Relaxed structures from a DFT study of interstitial O at the coincidence interface of C54 TiSi2(001) with two sheets of graphene

They can include metastable forms and reference structures, such as a clean host or a free molecule. Learned potentials proposed many of the starting structures, and made any amorphous part.

A periodic cell (C48OSi42Ti21), relaxed in r2SCAN+rVV10 with the first 33 atoms held:
112
Lattice="7.103 4.1253 0 -7.1453 4.1253 0 0.7723 -0.3913 22.6461" pbc="T T T"
C 6.3 3.184 16.144
C 0.373 1.12 16.191
C 2.747 1.121 16.25
C -0.817 1.809 16.179
C 1.558 1.809 16.234
C 3.932 1.809 16.219
C -0.826 3.184 16.191
C 1.55 3.184 16.238
C 3.924 3.184 16.204
C -2.015 3.872 16.206
C 0.36 3.873 16.208
C 2.735 3.872 16.236
C 5.109 3.873 16.162
C 7.485 3.872 16.178
C -2.023 5.246 16.186
C 0.351 5.247 16.192
C 5.1 5.247 16.18
C -0.837 5.934 16.155
C 1.536 5.935 16.239
C 3.912 5.934 16.238
C 1.527 7.309 16.238
C -3.199 3.184 16.254
C -4.39 3.873 16.267
C 2.726 5.246 16.253
Ti 2.7 6.632 19.547
Si 2.602 1.173 19.602
Ti 0.351 2.51 19.553
Ti 5.094 2.506 19.554
Si -1.908 3.836 19.601
Si 2.838 3.839 19.601
Si 7.571 3.85 19.591
Si 0.211 5.307 19.597
Si 4.976 5.291 19.595
Ti 0.774 0.831 1.17
Si -1.57 2.213 1.178
Si 3.177 2.215 1.175
Si -4.027 3.575 1.171
Si 0.723 3.576 1.177
Si 5.477 3.573 1.178
Ti -1.621 4.957 1.175
Ti 3.128 4.959 1.171
Si 0.78 6.343 1.173
Si -0.441 1.5 3.29
Ti -2.798 2.89 3.284
Ti 1.952 2.902 3.29
Si -5.146 4.287 3.285
Si -0.4 4.286 3.297
Si 4.349 4.288 3.285
Si -2.849 5.618 3.29
Si 1.901 5.633 3.284
Ti -0.445 7.012 3.298
Si 1.914 1.504 5.39
Ti -0.435 2.885 5.406
Ti 4.333 2.897 5.388
Si -2.746 4.275 5.408
Si 1.939 4.316 5.422
Si 6.697 4.281 5.423
Si -0.443 5.617 5.449
Si 4.284 5.605 5.408
Ti 1.938 7.018 5.41
Si 0.752 2.241 7.526
Si -3.908 2.331 7.512
Si 3.057 3.449 7.453
Si -6.286 3.697 7.479
Ti -3.988 4.972 7.534
Si -1.707 6.231 7.472
Si -1.606 3.496 7.578
Ti 5.474 4.902 7.58
Ti 0.758 4.983 7.666
Si 3.161 4.935 9.33
Si -0.417 6.988 9.252
Si 3.342 2.297 9.633
Si 0.687 3.414 9.649
Ti 0.913 0.844 9.702
Si -3.822 3.627 9.666
Ti -1.623 4.874 9.71
Si -1.49 2.211 9.774
O -5.108 3.758 10.668
Ti 5.094 4.006 10.764
C -0.807 4.548 12.711
C -2.01 5.226 12.68
C -2.006 6.615 12.67
C 3.941 3.178 12.797
C 0.381 5.246 12.839
C -0.812 7.302 12.799
C -1.989 2.5 12.935
C -0.801 3.178 12.861
C -3.184 4.553 12.948
C 3.933 4.555 12.894
C 6.323 4.552 12.877
C 5.124 5.245 12.88
C 0.378 6.614 12.942
C 0.406 1.117 13.035
C 0.389 2.49 12.965
C 2.758 2.484 12.954
C 1.575 3.179 12.969
C 1.563 4.557 12.953
C 2.744 5.249 13.031
C -3.174 3.183 13.059
C -4.372 5.243 13.083
C -5.559 4.556 13.19
C 2.741 6.615 13.163
C 1.545 7.299 13.178
Si 1.554 1.84 21.705
Si -0.857 3.17 21.705
Si 3.889 3.17 21.704
Ti -3.226 4.568 21.657
Ti 1.523 4.568 21.656
Ti 6.273 4.566 21.667
Si -0.845 5.962 21.705
Si 3.907 5.96 21.695
Si 1.494 7.3 21.695

A periodic cell (C48OSi42Ti21), relaxed in r2SCAN+rVV10 with the first 33 atoms held:
112
Lattice="7.103 4.1253 0 -7.1453 4.1253 0 0.7723 -0.3913 22.6461" pbc="T T T"
C 6.3 3.184 16.144
C 0.373 1.12 16.191
C 2.747 1.121 16.25
C -0.817 1.809 16.179
C 1.558 1.809 16.234
C 3.932 1.809 16.219
C -0.826 3.184 16.191
C 1.55 3.184 16.238
C 3.924 3.184 16.204
C -2.015 3.872 16.206
C 0.36 3.873 16.208
C 2.735 3.872 16.236
C 5.109 3.873 16.162
C 7.485 3.872 16.178
C -2.023 5.246 16.186
C 0.351 5.247 16.192
C 5.1 5.247 16.18
C -0.837 5.934 16.155
C 1.536 5.935 16.239
C 3.912 5.934 16.238
C 1.527 7.309 16.238
C -3.199 3.184 16.254
C -4.39 3.873 16.267
C 2.726 5.246 16.253
Ti 2.7 6.632 19.547
Si 2.602 1.173 19.602
Ti 0.351 2.51 19.553
Ti 5.094 2.506 19.554
Si -1.908 3.836 19.601
Si 2.838 3.839 19.601
Si 7.571 3.85 19.591
Si 0.211 5.307 19.597
Si 4.976 5.291 19.595
Ti 0.768 0.834 1.176
Si -1.577 2.213 1.185
Si 3.174 2.213 1.181
Si -4.032 3.576 1.175
Si 0.711 3.58 1.184
Si 5.472 3.576 1.192
Ti -1.627 4.958 1.184
Ti 3.122 4.959 1.183
Si 0.775 6.343 1.183
Si -0.445 1.507 3.297
Ti -2.808 2.894 3.291
Ti 1.945 2.904 3.291
Si -5.157 4.283 3.292
Si -0.403 4.3 3.318
Si 4.336 4.281 3.305
Si -2.854 5.622 3.306
Si 1.893 5.631 3.302
Ti -0.452 7.01 3.316
Si 1.911 1.506 5.384
Ti -0.449 2.892 5.418
Ti 4.347 2.882 5.425
Si -2.753 4.286 5.416
Si 1.954 4.309 5.434
Si 6.692 4.294 5.42
Si 4.268 5.616 5.414
Ti 1.92 7.023 5.426
Si -0.486 5.62 5.501
Si 0.739 2.226 7.515
Si -3.915 2.335 7.532
Si 3.054 3.386 7.469
Ti -4.036 4.939 7.517
Ti 5.458 4.937 7.546
Si 0.686 7.743 7.528
Si -1.629 3.534 7.593
Ti 0.781 4.978 7.673
Si -1.662 6.373 7.693
Si 3.194 4.852 9.295
Si 0.664 3.411 9.632
Si 0.203 6.749 9.637
Ti 0.825 0.908 9.655
Si 3.276 2.121 9.712
Si -1.512 2.191 9.723
Si -3.929 3.634 9.676
Ti -1.615 4.871 9.785
O -5.401 3.301 10.486
Ti 5.193 3.805 10.637
C -1.923 6.473 12.627
C 4.023 3.04 12.744
C -1.923 5.088 12.685
C -0.719 3.037 12.849
C -0.724 4.41 12.754
C 4.016 4.416 12.823
C 6.407 4.412 12.759
C 5.205 5.106 12.766
C -0.728 7.16 12.752
C 0.49 0.976 12.934
C 0.473 2.349 12.926
C 2.843 2.347 12.923
C -1.906 2.357 12.872
C -3.1 4.41 12.918
C 0.461 5.105 12.897
C -3.09 3.04 13.016
C 1.659 3.038 12.971
C 1.647 4.416 12.987
C -4.289 5.104 13.026
C 2.83 5.107 13.013
C 0.455 6.474 12.958
C -5.476 4.415 13.108
C 2.825 6.474 13.13
C 1.63 7.16 13.148
Si 1.553 1.842 21.708
Si -0.859 3.171 21.708
Si 3.887 3.172 21.709
Ti -3.227 4.568 21.66
Ti 1.522 4.57 21.66
Ti 6.272 4.566 21.673
Si -0.844 5.964 21.71
Si 3.906 5.959 21.701
Si 1.49 7.3 21.7

A periodic cell (C48OSi42Ti21), relaxed in r2SCAN+rVV10 with the first 33 atoms held:
112
Lattice="7.103 4.1253 0 -7.1453 4.1253 0 0.7723 -0.3913 22.6461" pbc="T T T"
C 6.3 3.184 16.144
C 0.373 1.12 16.191
C 2.747 1.121 16.25
C -0.817 1.809 16.179
C 1.558 1.809 16.234
C 3.932 1.809 16.219
C -0.826 3.184 16.191
C 1.55 3.184 16.238
C 3.924 3.184 16.204
C -2.015 3.872 16.206
C 0.36 3.873 16.208
C 2.735 3.872 16.236
C 5.109 3.873 16.162
C 7.485 3.872 16.178
C -2.023 5.246 16.186
C 0.351 5.247 16.192
C 5.1 5.247 16.18
C -0.837 5.934 16.155
C 1.536 5.935 16.239
C 3.912 5.934 16.238
C 1.527 7.309 16.238
C -3.199 3.184 16.254
C -4.39 3.873 16.267
C 2.726 5.246 16.253
Ti 2.7 6.632 19.547
Si 2.602 1.173 19.602
Ti 0.351 2.51 19.553
Ti 5.094 2.506 19.554
Si -1.908 3.836 19.601
Si 2.838 3.839 19.601
Si 7.571 3.85 19.591
Si 0.211 5.307 19.597
Si 4.976 5.291 19.595
Ti 0.785 0.828 1.163
Si -1.559 2.207 1.169
Si 3.188 2.209 1.167
Si -4.014 3.572 1.165
Si 0.732 3.575 1.167
Si 5.487 3.571 1.174
Ti -1.611 4.953 1.166
Ti 3.138 4.956 1.169
Si 0.792 6.339 1.169
Si -0.431 1.492 3.279
Ti -2.786 2.881 3.273
Ti 1.962 2.901 3.276
Si -5.138 4.275 3.277
Si -0.389 4.288 3.283
Si 4.362 4.285 3.28
Si -2.829 5.613 3.277
Si 1.912 5.624 3.287
Ti -0.432 7.01 3.293
Si 1.933 1.503 5.363
Ti -0.418 2.879 5.38
Ti 4.34 2.891 5.373
Si -2.736 4.269 5.376
Si 1.983 4.302 5.429
Si 6.706 4.275 5.421
Si -0.424 5.608 5.432
Si 4.289 5.606 5.422
Ti 1.947 7.014 5.407
Si 0.789 2.251 7.484
Si -3.879 2.371 7.529
Si 3.106 3.421 7.482
Si -1.598 3.479 7.531
Si -6.288 3.685 7.497
Ti -3.971 4.971 7.48
Si -1.689 6.248 7.453
Ti 5.499 4.908 7.573
Ti 0.788 4.987 7.652
Si 3.131 4.937 9.307
Si -0.273 6.822 9.312
Si 0.604 3.417 9.616
Ti -1.658 4.856 9.606
Ti 0.865 0.924 9.669
Si -1.612 2.233 9.743
Si 3.268 2.151 9.723
Si -4.017 3.799 9.733
O -0.027 7.777 10.684
Ti 5.092 4.003 10.77
C 3.777 3.221 12.832
C 2.589 2.529 12.914
C 4.976 2.532 12.893
C 1.404 3.22 12.936
C -0.977 4.594 12.928
C 1.396 4.599 12.928
C 3.768 4.601 12.855
C -2.168 5.276 12.899
C 2.574 5.293 12.925
C 4.957 5.289 12.944
C 2.601 1.161 13.03
C -2.156 2.542 12.984
C 0.221 2.532 13.02
C -3.345 3.225 13.019
C -0.969 3.222 12.986
C -3.353 4.596 12.991
C 0.21 5.289 12.985
C 2.569 6.659 13.047
C 1.42 0.472 13.137
C 0.231 1.162 13.107
C 6.152 3.216 13.075
C 6.144 4.596 13.069
C 0.201 6.654 13.118
C 1.384 7.344 13.152
Si 1.553 1.837 21.701
Si -0.854 3.167 21.701
Si 3.892 3.169 21.703
Ti -3.225 4.565 21.652
Ti 1.524 4.567 21.651
Ti 6.274 4.563 21.662
Si -0.842 5.962 21.701
Si 3.907 5.956 21.694
Si 1.494 7.297 21.693

A periodic cell (C48OSi42Ti21), relaxed in r2SCAN+rVV10 with the first 33 atoms held:
112
Lattice="7.103 4.1253 0 -7.1453 4.1253 0 0.7723 -0.3913 22.6461" pbc="T T T"
C 6.3 3.184 16.144
C 0.373 1.12 16.191
C 2.747 1.121 16.25
C -0.817 1.809 16.179
C 1.558 1.809 16.234
C 3.932 1.809 16.219
C -0.826 3.184 16.191
C 1.55 3.184 16.238
C 3.924 3.184 16.204
C -2.015 3.872 16.206
C 0.36 3.873 16.208
C 2.735 3.872 16.236
C 5.109 3.873 16.162
C 7.485 3.872 16.178
C -2.023 5.246 16.186
C 0.351 5.247 16.192
C 5.1 5.247 16.18
C -0.837 5.934 16.155
C 1.536 5.935 16.239
C 3.912 5.934 16.238
C 1.527 7.309 16.238
C -3.199 3.184 16.254
C -4.39 3.873 16.267
C 2.726 5.246 16.253
Ti 2.7 6.632 19.547
Si 2.602 1.173 19.602
Ti 0.351 2.51 19.553
Ti 5.094 2.506 19.554
Si -1.908 3.836 19.601
Si 2.838 3.839 19.601
Si 7.571 3.85 19.591
Si 0.211 5.307 19.597
Si 4.976 5.291 19.595
Ti 0.778 0.826 1.167
Si -1.566 2.207 1.17
Si 3.182 2.207 1.163
Si -4.021 3.571 1.165
Si 0.726 3.575 1.165
Si 5.479 3.571 1.169
Ti -1.618 4.952 1.166
Ti 3.132 4.955 1.166
Si 0.784 6.335 1.164
Si -0.44 1.494 3.285
Ti -2.793 2.883 3.271
Ti 1.955 2.895 3.268
Si -5.144 4.278 3.281
Si -0.395 4.279 3.282
Si 4.353 4.287 3.279
Si -2.843 5.614 3.278
Si 1.903 5.622 3.279
Ti -0.442 7.006 3.28
Si 1.923 1.512 5.38
Ti -0.427 2.884 5.395
Ti 4.331 2.894 5.372
Si -2.742 4.269 5.384
Si 1.974 4.296 5.402
Si 6.709 4.265 5.404
Si -0.431 5.611 5.418
Si 4.276 5.613 5.418
Ti 1.945 7.011 5.403
Si -1.662 6.241 7.438
Si 0.765 2.235 7.498
Si -3.897 2.366 7.545
Si 3.071 3.423 7.465
Si -6.263 3.721 7.473
Ti 5.493 4.877 7.546
Ti -3.961 4.97 7.495
Si -1.613 3.483 7.582
Ti 0.799 4.981 7.576
Si -0.377 7.018 9.248
Si 3.025 4.908 9.329
Ti 0.794 0.964 9.698
Si -1.543 2.121 9.671
Si 3.204 2.146 9.748
Si 0.713 3.501 9.696
Ti -1.638 4.909 9.709
Si -4.073 3.813 9.768
Ti 5.003 3.924 10.724
O -0.191 4.386 10.774
C 6.241 4.544 12.734
C 0.329 1.119 12.82
C 6.253 3.162 12.836
C 5.046 5.242 12.808
C 1.513 0.421 12.873
C 5.066 2.472 12.885
C 3.867 3.168 12.867
C 3.856 4.548 12.859
C 1.475 7.291 12.942
C 2.696 1.109 12.976
C -2.06 2.49 12.99
C 0.312 2.48 13.037
C 2.681 2.481 12.989
C -3.251 3.17 13.024
C -3.259 4.544 13.042
C 2.664 5.235 13.008
C 0.295 6.599 12.989
C 2.663 6.607 12.998
C -0.881 3.168 13.141
C 1.497 3.168 13.094
C 1.489 4.547 13.147
C -2.07 5.227 13.08
C -0.889 4.544 13.227
C 0.3 5.238 13.186
Ti 1.522 4.565 21.65
Si 1.551 1.836 21.702
Si -0.859 3.165 21.701
Si 3.891 3.167 21.701
Ti -3.227 4.562 21.651
Ti 6.272 4.563 21.661
Si -0.845 5.96 21.7
Si 3.907 5.957 21.694
Si 1.492 7.295 21.693

A periodic cell (C48OSi42Ti21), relaxed in r2SCAN+rVV10 with the first 33 atoms held:
112
Lattice="7.103 4.1253 0 -7.1453 4.1253 0 0.7723 -0.3913 22.6461" pbc="T T T"
C 6.3 3.184 16.144
C 0.373 1.12 16.191
C 2.747 1.121 16.25
C -0.817 1.809 16.179
C 1.558 1.809 16.234
C 3.932 1.809 16.219
C -0.826 3.184 16.191
C 1.55 3.184 16.238
C 3.924 3.184 16.204
C -2.015 3.872 16.206
C 0.36 3.873 16.208
C 2.735 3.872 16.236
C 5.109 3.873 16.162
C 7.485 3.872 16.178
C -2.023 5.246 16.186
C 0.351 5.247 16.192
C 5.1 5.247 16.18
C -0.837 5.934 16.155
C 1.536 5.935 16.239
C 3.912 5.934 16.238
C 1.527 7.309 16.238
C -3.199 3.184 16.254
C -4.39 3.873 16.267
C 2.726 5.246 16.253
Ti 2.7 6.632 19.547
Si 2.602 1.173 19.602
Ti 0.351 2.51 19.553
Ti 5.094 2.506 19.554
Si -1.908 3.836 19.601
Si 2.838 3.839 19.601
Si 7.571 3.85 19.591
Si 0.211 5.307 19.597
Si 4.976 5.291 19.595
Ti 0.774 0.83 1.172
Si -1.571 2.211 1.179
Si 3.178 2.21 1.174
Si -4.026 3.572 1.176
Si 0.72 3.578 1.173
Si 5.475 3.572 1.181
Ti -1.623 4.956 1.175
Ti 3.127 4.956 1.179
Si 0.78 6.34 1.174
Si -0.445 1.496 3.29
Ti -2.799 2.883 3.288
Ti 1.948 2.9 3.282
Si -5.149 4.284 3.29
Si -0.401 4.29 3.293
Si 4.351 4.282 3.296
Si -2.847 5.62 3.29
Si 1.897 5.627 3.293
Ti -0.443 7.014 3.302
Si 1.911 1.511 5.386
Ti -0.434 2.884 5.395
Ti 4.322 2.89 5.404
Si -2.751 4.279 5.396
Si 1.964 4.306 5.424
Si 6.69 4.282 5.436
Si -0.455 5.618 5.441
Si 4.274 5.6 5.44
Ti 1.935 7.019 5.414
Si 0.729 2.209 7.519
Si -3.9 2.367 7.547
Si 3.051 3.423 7.483
Si -1.633 3.498 7.545
Si -6.294 3.698 7.494
Ti -3.991 4.966 7.504
Si -1.673 6.273 7.501
Ti 5.497 4.916 7.617
Ti 0.772 4.993 7.614
Si 3.105 4.92 9.339
Si -0.255 6.913 9.365
Si 0.933 3.466 9.543
Ti -1.619 4.845 9.637
Ti 0.852 0.905 9.7
Si 3.279 2.112 9.76
Si -1.793 2.201 9.792
Si -4.038 3.74 9.755
O -0.512 3.274 10.496
Ti 5.065 3.934 10.74
C 3.932 3.152 12.841
C 6.307 4.532 12.761
C -2.016 6.584 12.813
C -0.828 7.275 12.783
C 0.395 1.101 12.867
C -5.567 4.531 12.912
C 3.926 4.532 12.866
C 5.113 5.226 12.853
C 0.363 6.586 12.884
C 1.542 7.276 12.926
C -1.996 2.472 13.037
C 2.748 2.463 12.971
C 1.564 3.151 13.045
C -3.194 4.528 13.037
C 1.554 4.53 13.023
C -4.384 5.218 12.996
C -2.007 5.209 12.971
C 0.366 5.218 13.005
C 2.734 5.221 12.968
C 2.729 6.591 12.999
C 0.379 2.463 13.052
C -3.185 3.155 13.058
C -0.813 3.153 13.124
C -0.821 4.527 13.077
Si 1.551 1.839 21.705
Si -0.859 3.167 21.705
Si 3.889 3.17 21.706
Ti -3.227 4.565 21.658
Ti 1.522 4.568 21.655
Ti 6.273 4.565 21.668
Si -0.844 5.963 21.705
Si 3.908 5.958 21.699
Si 1.491 7.298 21.698

A periodic cell (C48Si42Ti21), relaxed in r2SCAN+rVV10 with the first 33 atoms held:
111
Lattice="7.103 4.1253 0 -7.1453 4.1253 0 0.7723 -0.3913 22.6461" pbc="T T T"
C 6.3 3.184 16.144
C 0.373 1.12 16.191
C 2.747 1.121 16.25
C -0.817 1.809 16.179
C 1.558 1.809 16.234
C 3.932 1.809 16.219
C -0.826 3.184 16.191
C 1.55 3.184 16.238
C 3.924 3.184 16.204
C -2.015 3.872 16.206
C 0.36 3.873 16.208
C 2.735 3.872 16.236
C 5.109 3.873 16.162
C 7.485 3.872 16.178
C -2.023 5.246 16.186
C 0.351 5.247 16.192
C 5.1 5.247 16.18
C -0.837 5.934 16.155
C 1.536 5.935 16.239
C 3.912 5.934 16.238
C 1.527 7.309 16.238
C -3.199 3.184 16.254
C -4.39 3.873 16.267
C 2.726 5.246 16.253
Ti 2.7 6.632 19.547
Si 2.602 1.173 19.602
Ti 0.351 2.51 19.553
Ti 5.094 2.506 19.554
Si -1.908 3.836 19.601
Si 2.838 3.839 19.601
Si 7.571 3.85 19.591
Si 0.211 5.307 19.597
Si 4.976 5.291 19.595
Ti 0.773 0.832 1.183
Si -1.57 2.212 1.189
Si 3.177 2.214 1.186
Si -4.029 3.575 1.183
Si 0.718 3.579 1.188
Si 5.473 3.574 1.194
Ti -1.624 4.957 1.187
Ti 3.126 4.959 1.189
Si 0.78 6.343 1.188
Si -0.446 1.5 3.31
Ti -2.8 2.889 3.298
Ti 1.95 2.906 3.302
Si -5.148 4.288 3.304
Si -0.401 4.292 3.315
Si 4.35 4.29 3.311
Si -2.848 5.621 3.309
Si 1.897 5.63 3.312
Ti -0.446 7.015 3.321
Si 1.914 1.514 5.401
Ti -0.435 2.887 5.426
Ti 4.33 2.896 5.421
Si -2.749 4.275 5.411
Si 4.27 5.615 5.449
Ti 1.927 7.024 5.438
Si 1.961 4.311 5.456
Si 6.694 4.283 5.453
Si -0.449 5.623 5.478
Si 0.765 2.249 7.546
Si 3.074 3.436 7.52
Si -6.292 3.711 7.532
Ti -3.982 4.977 7.525
Si -1.688 6.266 7.534
Si -3.908 2.373 7.557
Si -1.622 3.5 7.588
Ti 5.478 4.913 7.616
Ti 0.762 4.988 7.667
Si 3.087 4.957 9.361
Si -0.307 6.938 9.37
Si 0.64 3.448 9.63
Si 3.202 2.148 9.743
Ti -1.699 4.872 9.716
Ti 0.791 0.947 9.752
Si -1.579 2.235 9.765
Si -4.121 3.779 9.763
Ti 5.03 3.936 10.744
C 6.293 4.502 12.743
C -2.029 5.179 12.746
C -2.033 6.563 12.706
C -0.841 7.25 12.739
C 0.383 1.069 12.822
C 3.918 3.129 12.832
C -0.833 4.498 12.776
C 5.097 5.194 12.837
C 0.352 6.561 12.849
C -2.013 2.447 12.911
C 0.366 2.44 12.887
C -0.828 3.127 12.864
C -5.582 4.503 12.945
C -3.206 4.501 12.934
C 3.911 4.504 12.91
C 0.355 5.191 12.852
C 2.734 2.437 12.95
C -3.198 3.13 13.012
C 1.549 3.127 12.965
C 1.539 4.505 12.973
C -4.397 5.193 12.984
C 2.719 5.195 13.024
C 1.526 7.249 12.986
C 2.715 6.565 13.062
Si 1.554 1.84 21.711
Si -0.859 3.169 21.711
Si 3.888 3.172 21.712
Ti -3.227 4.567 21.663
Ti 1.523 4.569 21.663
Ti 6.273 4.565 21.674
Si -0.842 5.964 21.712
Si 3.908 5.959 21.704
Si 1.49 7.299 21.703

A slab (C48OSi42Ti21), relaxed in r2SCAN+rVV10 with the first 33 atoms held:
112
Lattice="7.103 4.1253 0 -7.1453 4.1253 0 0 0 32.85" pbc="T T F"
C 0.373 1.12 9.804
C -0.817 1.809 9.791
C 1.558 1.809 9.846
C -0.826 3.184 9.804
C 1.55 3.184 9.85
C 3.924 3.184 9.816
C -2.015 3.872 9.819
C 0.36 3.873 9.82
C 2.735 3.872 9.849
C 5.109 3.873 9.774
C -2.023 5.246 9.799
C 0.351 5.247 9.805
C 5.1 5.247 9.793
C -3.213 5.934 9.832
C -0.837 5.934 9.768
C -0.845 7.309 9.757
C 0.34 7.997 9.791
C -3.199 3.184 9.867
C -4.39 3.873 9.879
C -4.398 5.246 9.863
C 2.726 5.246 9.866
C 1.536 5.935 9.852
C 3.912 5.934 9.851
C 1.527 7.309 9.851
Ti 0.351 2.51 13.166
Si -1.908 3.836 13.214
Si 2.838 3.839 13.213
Si -4.543 5.298 13.215
Si 0.211 5.307 13.21
Si 4.976 5.291 13.208
Ti -2.051 6.631 13.166
Ti 2.7 6.632 13.16
Si 0.426 7.975 13.204
C -0.729 0.464 6.47
C -3.112 1.837 6.499
C -0.737 1.837 6.478
C 1.638 1.837 6.499
C -4.301 2.526 6.508
C -1.927 2.526 6.487
C 0.448 2.526 6.487
C 2.823 2.526 6.5
C -6.684 3.9 6.479
C -4.31 3.9 6.508
C -1.935 3.9 6.486
C 0.44 3.9 6.486
C 2.814 3.9 6.5
C 5.189 3.9 6.473
C -5.499 4.589 6.498
C -3.124 4.589 6.498
C -0.75 4.589 6.476
C 1.625 4.589 6.497
C 4 4.589 6.491
C -3.133 5.963 6.491
C -0.758 5.963 6.469
C 1.616 5.963 6.498
C -1.948 6.651 6.472
C 0.427 6.651 6.478
Si 1.555 1.845 15.323
Si -0.858 3.173 15.323
Si 3.89 3.173 15.323
Ti -3.225 4.57 15.273
Ti 1.525 4.572 15.278
Ti 6.274 4.568 15.286
Si -0.841 5.965 15.324
Si 3.909 5.965 15.315
Si 1.491 7.301 15.316
Si -0.801 1.825 17.446
Si -3.258 3.188 17.436
Ti -5.601 4.572 17.441
Ti -0.849 4.568 17.448
Ti 3.899 4.57 17.44
Si -3.197 5.95 17.446
Si 1.555 5.957 17.448
Si 1.493 3.191 17.455
Si -0.896 7.31 17.452
Si 0.329 1.128 19.567
Ti -2.03 2.514 19.552
Ti 2.726 2.513 19.569
Si -4.377 3.906 19.554
Si 0.374 3.903 19.589
Si 5.122 3.899 19.557
Si -2.075 5.238 19.568
Si 2.675 5.231 19.563
Ti 0.328 6.624 19.578
Ti 0.348 2.501 21.714
Si -6.767 3.912 21.676
Si -1.982 3.912 21.691
Si 2.767 3.921 21.73
Si -4.441 5.23 21.688
Si 5.023 5.226 21.66
Ti -2.027 6.629 21.686
Ti 2.683 6.639 21.663
Si 0.295 5.234 21.758
Si -3.124 2.026 23.724
Si 1.623 1.857 23.846
Ti 6.241 4.589 23.796
Si 1.488 7.355 23.791
Si 3.926 3.057 23.852
Si -0.854 3.153 23.873
Ti -3.201 4.602 23.851
Ti 1.55 4.559 23.939
Si -0.839 6.009 23.926
Si 3.765 4.698 25.587
Si 1.677 6.126 25.907
Si 1.276 2.956 25.995
Ti -5.696 4.529 25.987
Ti -0.864 4.467 26.003
Si -0.866 1.782 26.065
Si -3.265 3.283 26.086
Ti -1.345 7.411 26.159
Si -3.278 5.676 26.322
O 0.452 6.87 26.817

A slab (C48OSi42Ti21), relaxed in r2SCAN+rVV10 with the first 33 atoms held:
112
Lattice="7.103 4.1253 0 -7.1453 4.1253 0 0 0 32.85" pbc="T T F"
C 0.373 1.12 9.804
C -0.817 1.809 9.791
C 1.558 1.809 9.846
C -0.826 3.184 9.804
C 1.55 3.184 9.85
C 3.924 3.184 9.816
C -2.015 3.872 9.819
C 0.36 3.873 9.82
C 2.735 3.872 9.849
C 5.109 3.873 9.774
C -2.023 5.246 9.799
C 0.351 5.247 9.805
C 5.1 5.247 9.793
C -3.213 5.934 9.832
C -0.837 5.934 9.768
C -0.845 7.309 9.757
C 0.34 7.997 9.791
C -3.199 3.184 9.867
C -4.39 3.873 9.879
C -4.398 5.246 9.863
C 2.726 5.246 9.866
C 1.536 5.935 9.852
C 3.912 5.934 9.851
C 1.527 7.309 9.851
Ti 0.351 2.51 13.166
Si -1.908 3.836 13.214
Si 2.838 3.839 13.213
Si -4.543 5.298 13.215
Si 0.211 5.307 13.21
Si 4.976 5.291 13.208
Ti -2.051 6.631 13.166
Ti 2.7 6.632 13.16
Si 0.426 7.975 13.204
C -0.783 1.675 6.483
C 1.592 1.675 6.498
C -1.972 2.363 6.495
C 0.403 2.363 6.489
C 2.777 2.363 6.503
C -4.355 3.738 6.51
C -1.98 3.737 6.497
C 0.394 3.737 6.49
C 2.769 3.737 6.502
C 5.144 3.737 6.481
C -5.545 4.426 6.497
C -3.17 4.426 6.507
C -0.795 4.426 6.486
C 1.579 4.426 6.498
C 3.954 4.426 6.496
C 6.329 4.426 6.475
C -3.178 5.8 6.501
C -0.804 5.8 6.479
C 1.571 5.8 6.497
C 3.946 5.8 6.503
C -1.993 6.489 6.484
C 0.381 6.489 6.481
C 2.756 6.488 6.508
C 0.373 7.863 6.48
Si 1.554 1.844 15.322
Si -0.859 3.172 15.323
Si 3.89 3.173 15.323
Ti -3.226 4.569 15.275
Ti 1.523 4.571 15.278
Ti 6.274 4.567 15.286
Si -0.842 5.966 15.324
Si 3.908 5.964 15.315
Si 1.489 7.298 15.315
Si -0.8 1.822 17.446
Si -3.259 3.186 17.437
Ti -5.601 4.572 17.439
Ti -0.852 4.567 17.447
Ti 3.9 4.569 17.443
Si -3.198 5.951 17.448
Si 1.555 5.955 17.45
Si 1.49 3.191 17.453
Si -0.895 7.309 17.453
Ti -2.031 2.51 19.55
Si 0.327 1.118 19.566
Ti 2.72 2.51 19.568
Si -4.381 3.902 19.556
Si 0.369 3.907 19.583
Si 5.121 3.891 19.563
Si -2.077 5.238 19.573
Si 2.674 5.226 19.565
Ti 0.327 6.622 19.583
Ti 0.345 2.51 21.699
Si -1.978 3.909 21.686
Si 2.764 3.907 21.729
Si -4.443 5.232 21.683
Si 5.033 5.222 21.662
Ti -2.036 6.627 21.702
Ti 2.69 6.628 21.661
Si 0.334 8.024 21.688
Si 0.296 5.233 21.76
Si -3.115 2.009 23.718
Si 1.576 1.855 23.802
Si -5.566 3.224 23.777
Ti -3.216 4.599 23.828
Ti 6.239 4.598 23.804
Si -0.86 3.148 23.865
Si 3.966 3.08 23.922
Ti 1.58 4.574 23.915
Si -0.863 6.005 23.945
Si 3.755 4.79 25.623
Si 0.917 6.247 25.844
Si 1.308 3.049 25.91
Ti -5.591 4.576 25.908
Si -3.291 3.273 26.048
Ti -0.894 4.444 26.004
Si -0.796 1.799 26.106
Si -3.155 5.775 26.172
Ti -1.291 7.51 26.192
O 2.439 2.121 26.851
